Relaxed structures: P63/mmc Na3Sb(10-11) on F-43m BN(110)

1 cell of Na3Sb(10-11) on 6 of BN(110), with [1-210] along [1-10]; the film is strained by +3.3% and −3.6% in the plane and +0.4% along its normal. The learned potential PET-MAD placed the film on the substrate, for up to three pairs of terminations. DFT then relaxed up to 6 Å on each side of the interface, with the rest of the substrate held and the rest of the film rigid, and the same atoms of each slab alone.

The interface (66 B, 66 N, 36 Na and 12 Sb atoms), relaxed in r2SCAN+rVV10:
180
Lattice="-5.1061 0 0 -2.5531 -10.8317 0 0 0 53.76" pbc="T T F"
N -6.383 -8.067 7.454
N -3.83 -8.067 7.454
N -3.83 -4.457 7.454
N -1.277 -4.457 7.454
N -3.83 -0.846 7.454
N -1.277 -0.846 7.454
B -5.107 -7.411 7.673
B -2.554 -7.411 7.673
B -5.107 -3.8 7.673
B -2.554 -3.8 7.673
B -5.107 -0.19 7.673
B -2.554 -0.19 7.673
N -5.106 -9.908 8.695
N -2.553 -9.908 8.695
B -6.383 -9.031 8.677
B -3.83 -9.031 8.677
N -5.106 -6.298 8.695
N -2.553 -6.298 8.695
B -3.83 -5.42 8.677
B -1.277 -5.42 8.677
N -5.106 -2.687 8.695
N -2.553 -2.687 8.695
B -3.83 -1.809 8.677
B -1.277 -1.809 8.677
N -6.383 -8.125 10.002
N -3.83 -8.125 10.002
B -5.106 -7.225 10.018
B -2.553 -7.225 10.018
N -3.83 -4.515 10.002
N -1.277 -4.515 10.002
B -5.106 -3.614 10.018
B -2.553 -3.614 10.018
N -3.83 -0.904 10.002
N -1.277 -0.904 10.002
B -5.106 -0.004 10.018
B -2.553 -0.004 10.018
N -5.106 -9.929 11.27
N -2.553 -9.929 11.27
B -6.383 -9.026 11.27
B -3.83 -9.026 11.27
N -5.106 -6.319 11.27
N -2.553 -6.319 11.27
B -3.83 -5.416 11.27
B -1.277 -5.416 11.27
N -5.106 -2.708 11.27
N -2.553 -2.708 11.27
B -3.83 -1.805 11.27
B -1.276 -1.805 11.27
N -6.383 -8.124 12.547
N -3.83 -8.124 12.547
B -5.106 -7.221 12.547
B -2.553 -7.221 12.547
N -3.83 -4.513 12.547
N -1.277 -4.513 12.547
B -5.106 -3.611 12.547
B -2.553 -3.611 12.547
N -3.83 -0.903 12.547
N -1.277 -0.903 12.547
B -2.553 0 12.547
B 0 0 12.547
N -5.106 -9.929 13.823
N -2.553 -9.929 13.823
B -6.383 -9.026 13.823
B -3.83 -9.026 13.823
N -5.106 -6.319 13.823
N -2.553 -6.319 13.823
B -3.83 -5.416 13.823
B -1.277 -5.416 13.823
N -5.106 -2.708 13.823
N -2.553 -2.708 13.823
B -3.83 -1.805 13.823
B -1.276 -1.805 13.823
N -6.383 -8.124 15.1
N -3.83 -8.124 15.1
B -5.106 -7.221 15.1
B -2.553 -7.221 15.1
N -3.83 -4.513 15.1
N -1.277 -4.513 15.1
B -5.106 -3.611 15.1
B -2.553 -3.611 15.1
N -3.83 -0.903 15.1
N -1.277 -0.903 15.1
B -2.553 0 15.1
B 0 0 15.1
N -5.106 -9.929 16.376
N -2.553 -9.929 16.376
B -6.383 -9.026 16.376
B -3.83 -9.026 16.376
N -5.106 -6.319 16.376
N -2.553 -6.319 16.376
B -3.83 -5.416 16.376
B -1.276 -5.416 16.376
N -5.106 -2.708 16.376
N -2.553 -2.708 16.376
B -3.83 -1.805 16.376
B -1.276 -1.805 16.376
B -5.106 -7.241 17.621
B -2.554 -7.241 17.63
N -3.829 -4.518 17.638
N -1.277 -4.513 17.636
B -5.104 -3.612 17.622
B -2.555 -3.614 17.63
B -2.555 -0.011 17.644
N -6.383 -8.137 17.655
N -3.831 -8.138 17.657
N -3.829 -0.907 17.653
N -1.278 -0.903 17.652
B -5.105 -0.001 17.687
N -5.106 -6.284 18.923
N -2.556 -6.292 18.944
B -3.831 -5.415 18.947
B -1.277 -5.417 18.943
N -5.104 -2.689 18.927
N -2.551 -2.713 18.934
N -5.105 -9.93 18.99
N -2.555 -9.925 19.011
B -6.395 -9.066 19.001
B -3.819 -9.064 19.005
B -3.826 -1.81 18.97
B -1.277 -1.81 18.969
B -5.107 -7.367 19.926
B -5.106 -3.776 19.932
B -2.553 -7.375 19.985
B -2.552 -3.791 19.982
B -2.552 -0.255 19.994
N -6.372 -8.027 20.203
N -3.842 -8.023 20.204
N -3.842 -4.458 20.19
N -1.263 -4.461 20.187
N -3.808 -0.932 20.215
N -1.295 -0.931 20.214
B -5.104 -0.155 20.337
Na -5.107 -8.804 22.173
Na -2.552 -1.647 22.339
Na -5.103 -4.983 22.386
Sb -2.554 -10.354 22.899
Sb -2.55 -4.416 23.982
Na -5.104 -2.344 24.562
Na -5.105 -10.227 24.826
Na -2.552 -7.458 24.851
Na -5.103 -5.29 25.809
Na -2.55 -3.177 26.691
Na -2.551 -10.142 26.889
Sb -5.104 -8.128 27.248
Sb -5.103 -2.327 28.006
Na -2.55 -7.423 28.658
Na -2.55 -0.2 28.67
Na -5.103 -5.271 29.357
Na -2.55 -3.109 30.038
Na -5.103 -8.18 30.725
Na -5.103 -0.958 30.737
Sb -2.55 -6.054 31.389
Sb -2.55 -0.252 32.147
Na -2.55 -8.958 32.811
Na -5.103 -5.348 32.799
Na -2.55 -3.196 33.498
Na -5.103 -1.035 34.179
Na -5.103 -9.715 34.878
Na -2.55 -6.106 34.866
Sb -5.104 -3.979 35.53
Sb -2.55 -9.009 36.288
Na -2.55 -3.274 36.94
Na -5.103 -6.883 36.952
Na -5.103 -1.122 37.639
Na -5.103 -9.792 38.32
Na -2.55 -7.641 39.02
Na -5.103 -4.031 39.007
Sb -2.55 -1.905 39.671
Sb -5.103 -6.935 40.429
Na -2.549 -4.9 40.905
Na -5.104 -1.029 40.994
Na -5.112 -9.706 41.87
Na -5.106 -5.038 42.832
Na -2.558 -7.53 42.87
Na -2.551 -1.909 42.969
Sb -2.556 -10.59 43.774
Sb -2.554 -4.654 44.592
Na -5.11 -2.573 45.136
Na -5.109 -10.226 45.279
Na -5.105 -5.808 45.879

The strained slab of P63/mmc Na3Sb(10-11) alone (36 Na and 12 Sb atoms), relaxed in r2SCAN+rVV10:
48
Lattice="-5.1061 0 0 -2.5531 -10.8317 0 0 0 38.4" pbc="T T F"
Na -5.101 -8.811 7.152
Na -5.102 -4.41 7.71
Na -2.543 -1.231 7.875
Sb -2.547 -10.011 8.446
Sb -2.548 -4.041 9.24
Na -2.545 -7.12 10.142
Na -5.091 -1.908 10.053
Na -5.1 -9.626 10.186
Na -5.1 -4.962 11.113
Na -2.544 -2.815 12.032
Na -2.549 -9.748 12.111
Sb -5.097 -7.714 12.598
Sb -5.096 -1.913 13.356
Na -5.096 -10.618 14.02
Na -2.544 -7.009 14.008
Na -5.096 -4.857 14.707
Na -2.543 -2.695 15.388
Na -5.096 -7.766 16.075
Na -5.096 -0.544 16.087
Sb -2.544 -5.64 16.739
Sb -5.096 -10.67 17.497
Na -5.097 -4.934 18.149
Na -2.543 -8.544 18.161
Na -2.543 -2.782 18.848
Na -5.096 -0.621 19.529
Na -5.096 -9.301 20.229
Na -2.543 -5.691 20.216
Sb -5.097 -3.565 20.88
Sb -2.543 -8.595 21.638
Na -5.096 -6.469 22.302
Na -2.544 -2.86 22.29
Na -5.096 -0.708 22.989
Na -5.096 -9.378 23.67
Na -2.543 -7.227 24.37
Na -5.096 -3.617 24.357
Sb -2.544 -1.491 25.021
Sb -5.096 -6.521 25.78
Na -2.542 -4.486 26.255
Na -5.097 -0.615 26.344
Na -5.105 -9.292 27.22
Na -2.552 -7.116 28.22
Na -5.099 -4.624 28.182
Na -2.544 -1.495 28.319
Sb -2.55 -10.176 29.124
Sb -2.547 -4.24 29.942
Na -5.103 -2.159 30.486
Na -5.103 -9.812 30.629
Na -5.099 -5.394 31.229

The strained slab of P63/mmc Na3Sb(10-11) alone (36 Na and 12 Sb atoms), relaxed in r2SCAN+rVV10:
48
Lattice="-5.1061 0 0 -2.5531 -10.8317 0 0 0 38.4" pbc="T T F"
Na -2.597 -8.717 7.581
Na -5.141 -5.517 7.611
Na -2.591 -1.095 7.79
Sb -5.143 -2.645 8.586
Sb -5.149 -8.435 9.117
Na -2.591 -3.567 9.827
Na -2.599 -10.82 10.087
Na -5.15 -5.587 10.771
Na -2.594 -7.689 11.045
Na -5.142 -2.732 11.938
Na -5.149 -9.842 11.982
Sb -2.597 -4.896 12.614
Sb -2.596 -10.698 13.372
Na -5.15 -5.602 14.024
Na -2.596 -1.992 14.036
Na -2.597 -7.753 14.723
Na -5.149 -9.915 15.404
Na -2.597 -4.844 16.091
Na -5.149 -1.235 16.104
Sb -5.15 -6.971 16.755
Sb -2.596 -1.94 17.514
Na -2.597 -7.676 18.165
Na -5.149 -4.067 18.177
Na -5.149 -9.828 18.864
Na -5.149 -1.158 19.545
Na -5.15 -6.919 20.233
Na -2.596 -3.309 20.245
Sb -2.597 -9.045 20.897
Sb -5.149 -4.015 21.655
Na -5.15 -9.751 22.307
Na -2.596 -6.141 22.319
Na -5.149 -1.071 23.005
Na -2.596 -3.232 23.687
Na -2.597 -8.993 24.374
Na -5.149 -5.384 24.386
Sb -2.597 -0.288 25.038
Sb -2.596 -6.089 25.796
Na -5.149 -1.12 26.436
Na -5.149 -8.266 26.477
Na -2.6 -3.297 27.345
Na -5.151 -5.399 27.642
Na -2.589 -0.178 28.327
Na -2.597 -7.376 28.6
Sb -5.153 -2.557 29.279
Sb -5.151 -8.333 29.823
Na -2.597 -9.85 30.648
Na -5.143 -5.474 30.819
Na -2.602 -2.3 30.805
